Relaxed structures from a DFT study of the Ga vacancy at the threading screw (c-type) dislocation in GaN (P63mc)

They can include metastable forms and reference structures, such as a clean host or a free molecule. Learned potentials proposed many of the starting structures, and made any amorphous part.

The defect in the dipole's cell (Ga335N336, charge -2, net moment 1 μB), relaxed in r2SCAN:
671
Lattice="17.5781 -19.2567 2.5678 20.6375 19.2567 -2.5087 0 0 10.3674" pbc="T T T"
N 15.37 13.295 -1.382
N 16.96 10.539 -1.336
N 23.304 10.565 -1.31
N 24.884 13.331 -1.293
N 20.127 10.56 -1.244
N 18.524 13.327 -1.179
N 21.705 13.329 -1.156
N 23.278 16.095 -0.983
Ga 13.754 8.689 -0.918
Ga 26.522 8.718 -0.909
N 20.095 16.091 -0.93
Ga 15.338 11.456 -0.796
Ga 15.353 5.947 -0.662
Ga 24.944 5.963 -0.713
Ga 16.942 8.708 -0.685
Ga 23.333 8.72 -0.682
Ga 24.919 11.472 -0.74
Ga 20.136 8.72 -0.605
Ga 18.524 11.471 -0.616
Ga 21.723 11.471 -0.599
Ga 16.907 14.228 -0.559
Ga 18.551 5.965 -0.519
Ga 21.748 5.971 -0.533
Ga 20.107 14.219 -0.45
Ga 23.307 14.221 -0.507
Ga 23.37 3.224 -0.384
Ga 16.968 3.213 -0.335
Ga 20.168 3.222 -0.296
N 4.244 3.235 -0.244
Ga 18.489 16.966 -0.215
Ga 21.684 16.966 -0.212
Ga 12.201 0.462 0.019
Ga 15.396 0.469 -0.013
Ga 18.588 0.472 -0.007
Ga 21.777 0.48 -0.008
N 32.808 3.215 0.029
N 7.492 3.223 0.061
N 9.261 0.386 0.235
Ga 2.625 2.286 0.242
Ga 23.44 -2.258 0.356
Ga 5.823 2.282 0.359
Ga 34.444 2.274 0.42
Ga 13.831 -2.279 0.479
N 9.052 5.94 0.502
N 31.227 5.965 0.469
Ga 26.743 -2.125 0.558
N 29.589 3.169 0.627
Ga 31.241 2.204 0.695
N 10.62 8.693 0.692
N 29.653 8.731 0.722
Ga 25.001 -4.995 0.753
N 8.944 -3.142 0.775
N 10.739 3.209 0.807
Ga 32.863 5.018 0.85
N 7.423 -5.92 0.915
Ga 12.243 -5.018 0.905
Ga 10.633 -2.243 0.936
N 28.691 -0.876 0.879
Ga 9.05 2.382 0.873
Ga 7.392 5.027 0.874
N 28.07 5.951 0.89
N 12.224 5.94 0.97
N 13.793 8.699 1.038
N 26.486 8.727 1.048
Ga 10.646 -7.766 1.136
N 31.4 -3.212 1.139
Ga 8.985 7.773 1.147
Ga 28.099 -5.146 1.181
N 24.922 5.933 1.244
N 15.371 11.476 1.16
N 24.893 11.495 1.216
N 5.804 -3.163 1.317
N 26.539 3.106 1.269
Ga 29.699 4.976 1.291
N 15.376 5.923 1.295
N 16.959 8.704 1.27
N 20.137 8.715 1.349
N 23.318 8.716 1.273
N 18.539 11.481 1.339
Ga 29.742 -7.822 1.442
Ga 9.057 -4.983 1.359
Ga 29.626 -2.483 1.361
N 13.805 3.137 1.435
Ga 10.585 5.021 1.389
N 18.556 5.941 1.437
N 21.739 5.948 1.423
N 21.718 11.483 1.355
N 16.945 14.255 1.396
N 23.295 14.252 1.449
Ga 7.471 -7.772 1.489
Ga 12.165 7.786 1.534
Ga 28.112 7.777 1.52
N 20.118 14.243 1.504
N 34.487 -3.149 1.554
N 16.98 3.168 1.623
N 23.349 3.173 1.575
Ga 13.749 10.544 1.647
Ga 31.314 -5.048 1.691
N 7.16 -0.371 1.667
Ga 28.145 2.051 1.661
N 20.164 3.181 1.661
Ga 26.517 10.554 1.703
N 18.512 17.003 1.741
N 21.692 17.002 1.744
Ga 5.866 -5.033 1.782
N 4.159 -0.392 1.813
Ga 26.556 4.984 1.753
Ga 15.348 7.787 1.837
Ga 24.939 7.783 1.822
Ga 15.318 13.31 1.846
Ga 7.389 -2.254 1.89
N 1.02 -0.407 1.868
N 36.075 -0.402 1.949
N 32.905 -0.333 1.926
N 28.368 0.096 1.875
N 15.418 0.396 1.943
N 18.595 0.42 1.95
N 24.98 0.377 1.922
Ga 13.758 5.028 1.865
Ga 16.931 10.55 1.893
Ga 23.328 10.552 1.917
Ga 24.916 13.314 1.934
N 12.253 0.29 1.975
N 21.779 0.423 1.951
Ga 23.357 5.042 2.049
Ga 18.543 7.799 1.99
Ga 21.741 7.801 1.985
Ga 20.127 10.555 1.985
Ga 18.509 13.308 2.049
Ga 12.236 2.219 2.053
Ga 16.959 5.044 2.09
Ga 20.157 5.051 2.146
Ga 21.714 13.304 2.071
Ga 4.236 -2.282 2.193
N 20.213 -2.326 2.249
Ga 32.857 -2.254 2.183
Ga 24.971 2.276 2.212
N 2.619 2.35 2.199
Ga 23.302 16.056 2.243
N 15.395 -16.022 2.326
N 18.607 -16.022 2.263
N 17.02 -2.333 2.272
N 23.41 -2.333 2.32
Ga 8.804 0.342 2.312
Ga 15.392 2.29 2.312
N 5.803 2.376 2.308
Ga 20.093 16.049 2.296
N 13.838 -2.358 2.431
Ga 18.581 2.302 2.384
Ga 21.775 2.305 2.369
N 34.459 2.36 2.379
N 17.004 -13.283 2.51
N 20.212 -13.285 2.515
N 18.616 -5.067 2.479
N 21.812 -5.066 2.522
N 18.61 -10.544 2.607
N 17.013 -7.805 2.629
N 20.214 -7.805 2.612
N 15.42 -5.074 2.582
N 26.638 -2.366 2.555
Ga 2.595 0.46 2.6
Ga 5.712 0.471 2.59
N 13.795 -13.28 2.661
N 23.423 -13.298 2.693
N 15.407 -10.543 2.686
N 21.815 -10.55 2.683
N 23.412 -7.809 2.747
N 25.009 -5.069 2.714
Ga 13.852 -0.456 2.75
Ga 17.018 -0.449 2.692
Ga 20.199 -0.443 2.687
Ga 23.388 -0.439 2.699
Ga 34.5 0.456 2.733
Ga 37.653 0.458 2.688
N 31.268 2.438 2.661
Ga 17.005 -16.97 2.82
N 13.813 -7.808 2.794
Ga 26.56 -0.459 2.768
N 8.964 2.268 2.829
N 7.421 5.055 2.828
N 32.859 5.115 2.801
N 25.013 -10.566 2.913
N 12.199 -10.53 2.908
N 12.23 -5.086 2.858
N 10.678 -2.42 2.897
N 26.596 -7.823 3.028
Ga 18.628 -3.195 2.969
Ga 21.816 -3.187 2.998
Ga 31.519 0.599 3.005
Ga 4.199 3.21 2.983
Ga 15.414 -14.221 3.137
Ga 18.604 -14.219 3.068
N 10.605 -7.767 3.093
N 28.18 -5.087 3.143
Ga 15.451 -3.204 3.063
Ga 25.009 -3.174 3.142
Ga 10.719 -0.534 3.106
N 9.032 7.76 3.105
Ga 21.789 -14.224 3.152
Ga 17.016 -11.465 3.241
Ga 20.201 -11.464 3.241
Ga 17.033 -5.953 3.2
Ga 20.216 -5.946 3.174
N 29.641 5.029 3.248
Ga 15.432 -8.712 3.341
Ga 18.617 -8.706 3.255
Ga 21.799 -8.706 3.318
Ga 23.396 -5.942 3.294
N 9.004 -4.99 3.321
N 29.796 -2.412 3.291
Ga 7.376 3.176 3.274
Ga 32.888 3.245 3.255
Ga 13.826 -11.464 3.388
Ga 23.381 -11.473 3.403
N 7.427 -7.753 3.447
N 29.784 -7.803 3.399
Ga 13.855 -5.968 3.381
Ga 12.303 -3.237 3.362
N 10.629 4.969 3.351
Ga 24.969 -8.722 3.533
Ga 29.522 -0.544 3.514
N 12.206 7.75 3.492
N 28.068 7.791 3.478
Ga 12.236 -8.702 3.567
Ga 26.538 -5.966 3.598
N 31.368 -5.006 3.65
N 13.786 10.531 3.602
Ga 10.644 -11.476 3.674
Ga 10.651 -5.933 3.723
N 5.834 -4.981 3.741
Ga 28.12 -3.219 3.663
N 27.978 2.169 3.679
N 26.472 5.016 3.711
Ga 8.98 5.923 3.726
Ga 31.28 5.945 3.69
N 26.482 10.564 3.66
N 7.42 -2.174 3.849
Ga 29.619 3.167 3.81
N 13.8 4.987 3.822
N 15.377 7.767 3.792
N 24.897 7.793 3.778
N 16.949 10.552 3.847
N 15.347 13.333 3.8
Ga 9.057 -8.702 3.892
Ga 28.148 -8.717 3.863
N 18.548 7.789 3.944
N 21.721 7.798 3.939
Ga 10.573 8.699 3.919
Ga 29.696 8.715 3.948
N 20.125 10.562 3.939
N 23.304 10.563 3.873
N 24.884 13.33 3.891
Ga 29.728 -5.958 4.021
Ga 9.074 -3.166 3.98
N 12.246 2.179 3.997
Ga 10.569 3.138 4
N 16.971 5.016 4.044
N 23.309 5.033 4.003
N 18.518 13.331 4.005
N 21.703 13.33 4.027
Ga 7.469 -5.934 4.141
N 4.241 -2.236 4.15
N 32.912 -2.209 4.146
N 20.142 5.031 4.099
Ga 28.109 5.947 4.121
N 24.872 2.253 4.167
Ga 12.158 5.933 4.196
N 23.275 16.095 4.201
N 15.389 2.25 4.266
N 18.565 2.268 4.338
N 21.733 2.273 4.323
Ga 13.75 8.705 4.264
Ga 26.522 8.716 4.275
N 20.087 16.094 4.254
Ga 31.244 -3.167 4.382
Ga 15.327 11.481 4.383
Ga 24.919 11.471 4.444
Ga 5.884 -3.179 4.541
N 5.843 0.53 4.522
Ga 26.534 3.194 4.465
Ga 15.35 5.953 4.52
Ga 24.941 5.96 4.468
Ga 16.937 8.717 4.497
Ga 23.334 8.718 4.5
N 16.983 -0.486 4.647
N 20.166 -0.481 4.642
N 2.639 0.499 4.553
N 37.673 0.497 4.643
Ga 20.135 8.722 4.578
Ga 18.521 11.474 4.567
Ga 21.722 11.471 4.584
Ga 16.901 14.233 4.624
N 13.78 -0.504 4.706
N 23.325 -0.487 4.655
N 26.426 -0.5 4.716
N 34.51 0.5 4.692
Ga 13.751 3.201 4.656
Ga 18.549 5.968 4.665
Ga 21.746 5.972 4.65
Ga 20.104 14.22 4.733
Ga 23.306 14.221 4.677
N 17.01 -16.911 4.777
Ga 34.454 -3.192 4.763
Ga 16.965 3.215 4.848
Ga 23.351 3.227 4.801
N 18.606 -3.221 4.925
Ga 7.502 -0.407 4.905
N 31.415 0.637 4.917
N 4.247 3.236 4.94
Ga 20.16 3.224 4.889
N 18.607 -14.171 5.022
N 15.397 -3.225 5.02
N 21.811 -3.223 4.957
Ga 4.249 -0.453 5.047
Ga 28.098 0.422 4.955
Ga 18.479 16.968 4.969
Ga 21.68 16.966 4.972
N 15.412 -14.166 5.092
N 21.8 -14.17 5.106
N 20.215 -5.961 5.129
N 25.024 -3.227 5.115
Ga 1.047 -0.461 5.099
N 10.465 -0.405 5.088
N 17.01 -11.433 5.194
N 20.21 -11.437 5.195
N 18.613 -8.697 5.208
N 17.01 -5.958 5.154
Ga 36.081 -0.464 5.184
Ga 32.888 -0.443 5.214
Ga 12.2 0.463 5.202
Ga 15.394 0.47 5.171
Ga 18.583 0.473 5.178
Ga 21.761 0.479 5.178
Ga 24.905 0.502 5.156
N 7.492 3.223 5.245
N 32.863 3.303 5.208
N 13.811 -11.421 5.342
N 15.409 -8.691 5.295
N 21.816 -8.705 5.272
N 13.798 -5.953 5.338
N 23.421 -5.967 5.254
N 12.168 -3.2 5.326
N 23.409 -11.456 5.356
N 9.261 0.384 5.419
Ga 2.629 2.286 5.426
Ga 18.601 -16.046 5.492
N 12.199 -8.689 5.523
N 25.012 -8.728 5.488
Ga 17.018 -2.279 5.501
Ga 20.211 -2.274 5.478
Ga 23.403 -2.263 5.547
Ga 5.825 2.282 5.542
Ga 15.421 -16.045 5.555
N 10.608 -11.451 5.63
N 26.611 -5.969 5.551
N 28.274 -3.155 5.637
Ga 34.458 2.289 5.596
N 31.239 5.992 5.648
Ga 17.014 -13.292 5.74
Ga 20.194 -13.293 5.745
N 10.588 -5.927 5.683
Ga 18.62 -5.027 5.708
Ga 13.829 -2.279 5.663
N 9.051 5.94 5.685
Ga 18.61 -10.537 5.837
N 9.016 -8.693 5.849
N 28.198 -8.734 5.819
Ga 20.21 -7.78 5.842
Ga 15.431 -5.031 5.811
Ga 21.808 -5.022 5.751
Ga 26.566 -2.228 5.793
N 29.591 3.241 5.765
Ga 13.836 -13.279 5.887
Ga 23.376 -13.305 5.92
Ga 15.427 -10.533 5.915
Ga 21.795 -10.539 5.912
Ga 17.023 -7.781 5.859
Ga 31.296 2.329 5.876
N 10.619 8.693 5.875
N 29.652 8.742 5.905
Ga 13.833 -7.783 6.023
Ga 23.393 -7.78 5.977
N 29.789 -5.958 5.973
Ga 24.982 -5.004 5.956
N 8.944 -3.142 5.959
N 10.738 3.209 5.99
Ga 32.888 5.066 6.043
Ga 24.978 -10.557 6.141
Ga 12.234 -10.538 6.133
N 7.423 -5.922 6.099
Ga 12.242 -5.019 6.089
Ga 10.633 -2.243 6.12
Ga 9.05 2.381 6.056
Ga 7.392 5.027 6.058
N 28.059 5.974 6.077
N 12.223 5.939 6.153
N 13.792 8.696 6.22
N 26.481 8.737 6.231
Ga 10.645 -7.768 6.319
Ga 26.565 -7.785 6.253
Ga 28.147 -4.985 6.329
Ga 8.985 7.773 6.33
N 15.375 11.465 6.339
N 31.291 -3.094 6.357
N 26.463 3.192 6.411
N 24.9 5.963 6.423
N 24.891 11.5 6.4
Ga 9.056 -4.984 6.543
N 5.803 -3.163 6.501
Ga 29.711 5.031 6.47
N 15.375 5.922 6.478
N 16.959 8.701 6.452
N 20.134 8.716 6.533
N 23.31 8.727 6.455
N 18.54 11.48 6.522
N 21.715 11.487 6.538
Ga 29.732 -7.78 6.625
N 13.805 3.136 6.618
Ga 10.585 5.02 6.572
N 18.554 5.941 6.62
N 21.731 5.954 6.605
N 16.949 14.251 6.581
N 23.294 14.255 6.632
Ga 7.471 -7.774 6.672
N 34.474 -3.145 6.725
Ga 12.165 7.785 6.717
Ga 28.109 7.796 6.707
N 20.118 14.246 6.688
Ga 29.676 -2.107 6.835
N 16.978 3.168 6.806
N 20.16 3.183 6.845
N 23.334 3.187 6.758
Ga 13.75 10.54 6.827
Ga 31.284 -4.987 6.852
N 7.159 -0.372 6.85
N 28.172 0.411 6.884
Ga 28.127 2.373 6.944
Ga 26.515 10.562 6.888
N 18.516 17.004 6.924
N 21.692 17.004 6.927
Ga 5.865 -5.034 6.966
N 4.156 -0.393 6.998
Ga 13.757 5.028 7.048
Ga 26.526 5.038 6.953
Ga 15.348 7.786 7.02
Ga 24.929 7.803 7.009
Ga 15.331 13.289 7.027
Ga 7.387 -2.255 7.074
N 1.011 -0.408 7.055
N 36.048 -0.401 7.143
N 15.419 0.396 7.127
N 18.596 0.42 7.134
N 21.784 0.424 7.134
N 24.978 0.417 7.106
Ga 16.934 10.544 7.076
Ga 23.325 10.559 7.102
Ga 24.915 13.317 7.118
N 32.846 -0.355 7.174
N 12.253 0.29 7.158
Ga 12.236 2.219 7.237
Ga 23.348 5.055 7.235
Ga 18.542 7.798 7.173
Ga 21.738 7.805 7.17
Ga 20.127 10.555 7.169
Ga 18.513 13.306 7.233
Ga 16.958 5.044 7.273
Ga 20.155 5.053 7.33
Ga 21.714 13.307 7.255
N 18.614 -16.019 7.447
Ga 4.233 -2.283 7.377
N 20.218 -2.324 7.434
Ga 32.857 -2.265 7.38
N 2.616 2.348 7.382
Ga 24.961 2.313 7.415
Ga 23.302 16.058 7.427
N 15.413 -16.012 7.51
N 17.023 -2.332 7.456
N 23.426 -2.322 7.506
N 29.375 -0.22 7.468
Ga 8.803 0.34 7.495
Ga 15.392 2.29 7.495
N 5.801 2.374 7.492
Ga 20.097 16.052 7.48
N 13.839 -2.357 7.615
Ga 18.579 2.302 7.568
Ga 21.772 2.307 7.554
N 34.452 2.354 7.556
N 17.011 -13.277 7.694
N 20.215 -13.283 7.699
N 18.619 -5.064 7.662
N 21.817 -5.06 7.706
N 26.659 -2.336 7.741
N 13.815 -13.251 7.842
N 18.614 -10.541 7.791
N 17.017 -7.801 7.812
N 20.216 -7.802 7.796
N 15.422 -5.072 7.765
Ga 2.589 0.459 7.784
Ga 5.71 0.469 7.773
N 31.252 2.445 7.846
N 23.424 -13.298 7.876
N 15.415 -10.532 7.869
N 21.817 -10.547 7.867
N 23.414 -7.803 7.931
N 25.013 -5.049 7.91
Ga 13.853 -0.456 7.933
Ga 17.019 -0.448 7.876
Ga 20.205 -0.44 7.873
Ga 23.407 -0.425 7.901
Ga 34.45 0.459 7.926
Ga 37.636 0.457 7.874
Ga 31.25 0.556 7.943
Ga 17.015 -16.967 8.005
N 13.815 -7.804 7.977
N 12.231 -5.085 8.042
Ga 26.616 -0.372 7.986
N 8.963 2.266 8.013
N 7.42 5.051 8.011
N 32.864 5.101 7.998
N 25.013 -10.566 8.095
N 12.205 -10.519 8.089
N 10.678 -2.42 8.08
N 26.596 -7.825 8.204
Ga 15.452 -3.202 8.246
Ga 18.632 -3.192 8.154
Ga 21.829 -3.18 8.186
Ga 4.197 3.207 8.166
Ga 15.421 -14.212 8.32
Ga 18.608 -14.217 8.252
Ga 21.791 -14.223 8.335
N 10.606 -7.762 8.277
N 28.196 -5.108 8.272
Ga 10.719 -0.533 8.289
N 9.028 7.751 8.288
Ga 17.02 -11.461 8.424
Ga 20.203 -11.462 8.425
Ga 18.619 -8.703 8.438
Ga 17.036 -5.95 8.384
Ga 20.22 -5.942 8.359
Ga 25.034 -3.144 8.38
Ga 32.878 3.216 8.437
N 29.673 5.084 8.428
Ga 15.436 -8.705 8.525
Ga 21.801 -8.702 8.502
Ga 23.401 -5.934 8.485
N 9.004 -4.987 8.504
Ga 12.304 -3.236 8.546
Ga 7.375 3.173 8.457
N 10.629 4.964 8.534
Ga 23.381 -11.473 8.585
Ga 13.835 -11.446 8.573
N 29.782 -7.805 8.582
N 7.426 -7.749 8.63
Ga 13.856 -5.965 8.565
Ga 24.97 -8.722 8.713
N 12.208 7.741 8.675
N 28.069 7.803 8.663
Ga 12.238 -8.694 8.75
Ga 26.551 -5.969 8.765
N 31.381 -5.045 8.806
N 29.834 -2.351 8.801
N 28.063 2.377 8.803
N 13.799 10.508 8.783
N 26.482 10.567 8.844
Ga 10.648 -11.455 8.856
Ga 10.651 -5.93 8.906
N 5.834 -4.979 8.925
Ga 28.151 -3.286 8.858
N 26.468 5.037 8.906
Ga 8.979 5.916 8.909
Ga 31.3 5.971 8.877
Ga 28.147 -8.719 9.046
N 7.42 -2.173 9.033
Ga 29.676 3.231 9.028
N 13.802 4.983 9.006
N 15.382 7.758 8.976
N 24.894 7.801 8.964
Ga 9.057 -8.694 9.076
N 18.552 7.784 9.128
N 21.722 7.798 9.124
Ga 10.572 8.683 9.103
Ga 29.699 8.72 9.132
Ga 29.731 -5.964 9.211
Ga 9.074 -3.164 9.163
N 12.247 2.177 9.181
Ga 10.569 3.134 9.184
N 16.973 5.012 9.228
N 23.31 5.037 9.188
Ga 7.469 -5.931 9.325
N 4.24 -2.234 9.333
N 32.948 -2.231 9.327
N 20.144 5.03 9.283
Ga 28.115 5.952 9.297
N 15.391 2.248 9.45
N 24.908 2.278 9.362
Ga 12.159 5.926 9.38
Ga 29.433 -0.526 9.543
N 18.57 2.268 9.523
N 21.744 2.277 9.508
Ga 31.336 -3.253 9.576
Ga 5.883 -3.177 9.725
N 2.63 0.499 9.737
N 5.84 0.53 9.707
Ga 26.601 3.175 9.667
N 16.986 -0.485 9.831
N 20.173 -0.477 9.826
N 23.344 -0.47 9.849
N 26.489 -0.489 9.846
N 37.647 0.494 9.828
Ga 13.752 3.198 9.841
N 13.781 -0.504 9.89
N 31.156 0.457 9.926
N 34.44 0.495 9.875
N 17.007 -16.914 9.962
Ga 34.473 -3.199 9.963
N 18.611 -3.219 10.109
N 21.825 -3.216 10.142
Ga 7.501 -0.406 10.089
N 18.606 -14.173 10.206
N 15.399 -3.224 10.203
Ga 4.244 -0.452 10.23
N 15.412 -14.17 10.275
N 21.798 -14.174 10.289
N 17.011 -5.957 10.338
N 20.218 -5.959 10.313
N 25.066 -3.208 10.328
Ga 1.034 -0.459 10.28
Ga 32.789 -0.454 10.318
N 10.465 -0.404 10.271
Ga 25 0.478 10.304
N 17.01 -11.434 10.378
N 20.208 -11.438 10.378
N 18.613 -8.697 10.392
N 23.423 -5.967 10.44
Ga 36.042 -0.462 10.359
N 23.402 -11.465 10.538
N 13.812 -11.424 10.528
N 15.409 -8.691 10.479
N 21.814 -8.707 10.456
N 13.8 -5.95 10.521
N 12.169 -3.199 10.51
Ga 15.413 -16.051 10.735
Ga 18.597 -16.049 10.675
N 24.995 -8.755 10.668
N 12.203 -8.683 10.707
N 26.577 -6.051 10.72
Ga 17.021 -2.278 10.684
Ga 20.221 -2.273 10.659
N 10.619 -11.431 10.812
N 28.18 -3.453 10.775
Ga 17.013 -13.295 10.923
Ga 20.193 -13.295 10.928
N 10.589 -5.925 10.866
Ga 18.622 -5.025 10.892
Ga 21.814 -5.017 10.933
Ga 18.61 -10.537 11.021
N 28.194 -8.756 11.004
N 9.017 -8.689 11.033
Ga 17.024 -7.781 11.043
Ga 20.21 -7.779 11.025
Ga 15.432 -5.03 10.995
Ga 13.838 -13.286 11.073
Ga 23.372 -13.312 11.103
Ga 15.428 -10.535 11.1
Ga 21.793 -10.541 11.095
Ga 13.836 -7.78 11.207
Ga 23.393 -7.781 11.158
N 29.8 -6.01 11.172
Ga 24.97 -10.574 11.325
Ga 12.242 -10.529 11.319
Ga 26.544 -7.834 11.438
